Relaxed structures: P21/m TaSe3(001) on P42/nmc HfO2(100)

1 cell of TaSe3(001) on 2 of HfO2(100), with [010] along [010]; the film is strained by +4.3% and +1.4% in the plane and −0.7% along its normal. The learned potential PET-MAD placed the film on the substrate, for up to three pairs of terminations. DFT then relaxed up to 6 Å on each side of the interface, with the rest of the substrate held and the rest of the film rigid, and the same atoms of each slab alone.

The interface (22 Hf, 44 O, 24 Se and 8 Ta atoms), relaxed in r2SCAN+rVV10:
98
Lattice="3.5642 0 0 0 10.3046 0 0 0 53.76" pbc="T T F"
O 1.782 0.911 7.347
O 1.782 6.063 7.347
O 1.781 3.343 7.412
O 1.781 8.495 7.412
Hf 3.564 2.046 7.687
Hf 3.564 7.199 7.687
Hf 1.782 4.676 8.952
Hf 1.782 9.829 8.952
O 0.001 0.693 9.199
O 3.563 3.313 9.246
O 0.001 5.846 9.199
O 3.563 8.465 9.246
O 1.78 4.135 11.012
O 1.78 9.288 11.012
O 1.782 1.568 11.168
Hf 0.002 2.522 11.178
O 1.782 6.72 11.168
Hf 0.002 7.675 11.178
Hf 1.782 0 12.852
O 0 1.038 12.852
O 0 3.615 12.852
Hf 1.782 5.152 12.852
O 0 6.191 12.852
O 0 8.767 12.852
O 1.782 1.538 14.634
Hf 0 2.576 14.634
O 1.782 4.114 14.634
O 1.782 6.69 14.634
Hf 0 7.729 14.634
O 1.782 9.266 14.634
Hf 1.782 0 16.416
O 0 1.038 16.416
O 0 3.615 16.416
Hf 1.782 5.152 16.416
O 0 6.191 16.416
O 0 8.767 16.416
O 1.782 1.538 18.198
Hf 0 2.576 18.198
O 1.782 4.114 18.198
O 1.782 6.69 18.198
Hf 0 7.729 18.198
O 1.782 9.266 18.198
Hf 1.782 0 19.98
O 0 1.038 19.98
O 0 3.615 19.98
Hf 1.782 5.152 19.98
O 0 6.191 19.98
O 0 8.767 19.98
O 1.782 1.568 21.693
Hf 0.001 2.529 21.672
O 1.782 6.728 21.66
Hf 0 7.684 21.672
O 1.782 4.131 21.795
O 1.782 9.301 21.817
O 0 5.95 23.544
O 0 0.801 23.647
O 0 3.405 23.579
O 0 8.575 23.568
Hf 1.782 4.777 23.795
Hf 1.782 9.947 23.85
Hf 0 7.305 25.099
Hf 0 2.181 25.18
O 1.783 6.209 25.316
O 1.782 3.507 25.412
O 1.782 8.639 25.418
O 1.782 1.046 25.48
Se 0 5.644 27.63
Se 0.001 2.462 28.197
Se 1.785 9.999 28.371
Ta 1.782 4.324 28.913
Ta 0.003 0.479 30.129
Se 0 5.24 30.609
Se 1.785 8.898 30.68
Se 1.785 2.32 30.894
Se 0.006 0.551 32.914
Se 0.002 4.327 33.057
Se 1.788 7.951 33.286
Ta 1.786 2.397 33.63
Ta 0.007 8.886 34.99
Se 0.007 3.341 35.348
Se 1.787 0.484 35.604
Se 1.789 7.213 36.056
Se 0.004 9.145 37.777
Se 0.007 5.569 38.225
Se 1.789 2.708 38.483
Ta 1.786 7.474 38.844
Ta 0.005 3.662 40.197
Se 0.005 8.403 40.555
Se 1.788 1.738 40.77
Se 1.788 5.505 40.918
Se 0.008 3.721 42.93
Se 0.007 7.487 43.128
Se 1.791 0.775 43.267
Ta 1.789 5.567 43.651
Ta 0.012 1.762 44.93
Se 0.007 6.414 45.385
Se 1.79 3.645 45.602
Se 1.786 0.597 46.383

The strained slab of P21/m TaSe3(001) alone (24 Se and 8 Ta atoms), relaxed in r2SCAN+rVV10:
32
Lattice="3.5642 0 0 0 10.3046 0 0 0 32" pbc="T T F"
Se 0.004 5.471 6.502
Se 0.004 2.438 7.293
Se 1.787 10.04 7.507
Ta 1.786 4.31 7.957
Ta 0.005 0.505 9.25
Se 0.003 5.298 9.626
Se 1.788 8.916 9.825
Se 1.787 2.361 9.978
Se 0.007 0.61 11.993
Se 0.003 4.386 12.135
Se 1.789 8.01 12.365
Ta 1.786 2.456 12.708
Ta 0.008 8.944 14.068
Se 0.008 3.4 14.427
Se 1.788 0.543 14.682
Se 1.79 7.272 15.135
Se 0.005 9.204 16.855
Se 0.008 5.628 17.304
Se 1.79 2.767 17.561
Ta 1.787 7.532 17.922
Ta 0.006 3.72 19.276
Se 0.005 8.462 19.634
Se 1.789 1.797 19.849
Se 1.789 5.564 19.996
Se 0.009 3.78 22.008
Se 0.008 7.546 22.207
Se 1.792 0.834 22.346
Ta 1.789 5.626 22.729
Ta 0.013 1.821 24.008
Se 0.008 6.473 24.463
Se 1.791 3.704 24.68
Se 1.787 0.656 25.462
